Crystal record: K4RuO4 (C2/m)

K4RuO4 was built from Cs4RuO4 (C2/m; itself a constructed crystal) by replacing Cs by K.

Method
The geometry is from r2SCAN (VASP, 520 eV cutoff) under symmetry constraints. Single-point runs followed with the hybrid HSE06 (VASP). Values from PBEsol (VASP) and the machine-learned potential MACE-MPA-0 follow a separate relaxation.

Computing times, on virtual CPUs of a shared Intel Xeon server
Method | k-points | One run
r2SCAN (VASP) | 6×6×5 | 4.1 min on 8 CPUs
PBEsol (VASP) | 6×6×5 | 2.9 min on 4 CPUs
HSE06 (VASP) | 4×4×3 | 25 min on 16 CPUs
MACE-MPA-0 | n/a | under 1 s on 1 CPU
One run is the wall time to compute the 9-atom cell from scratch, at fixed geometry with those k-points, plus any analysis of its bands, orbitals and charges, which differs between methods.

The spins were started parallel, and another order may lie lower.

Properties
Property | r2SCAN | HSE06 | PBEsol | MACE-MPA-0
Band gap (eV) | 0.60 | 1.96 | 0.22 | n/a
Formation energy (eV/atom) | −1.439 | n/a | −1.295 | −1.347
Spin moment per atom (μB) | 0.22 | 0.22 | 0.22 | n/a
Volume per atom (Å³) | 18.75 | n/a | 18.57 | 19.89
Bulk modulus (GPa) | n/a | n/a | n/a | 31

In r2SCAN the valence edge is mainly Ru d and O p; the conduction edge is mainly Ru d and O p. PBEsol+DMFT in the program w2dynamics has no result, as its self-consistent loop didn't settle.

Stability
At 0 K, MACE-MPA-0 finds no imaginary vibration in a supercell of 72 atoms.

Structure
The crystal is monoclinic (C2/m). Its primitive cell in extended XYZ format, in Å:
9
Lattice="4.5599 -3.1402 0.121 4.5599 3.1402 0.121 -1.786 0 5.8443" pbc="T T T"
O 5.168 -1.804 1.319
O 2.166 1.804 4.767
O 2.166 -1.804 4.767
O 5.168 1.804 1.319
Ru 0 0 0
K 0.693 0 3.46
K 6.641 0 2.626
K 3.191 0 0.892
K 4.143 0 5.194

Ru has 4 O at 1.89 Å.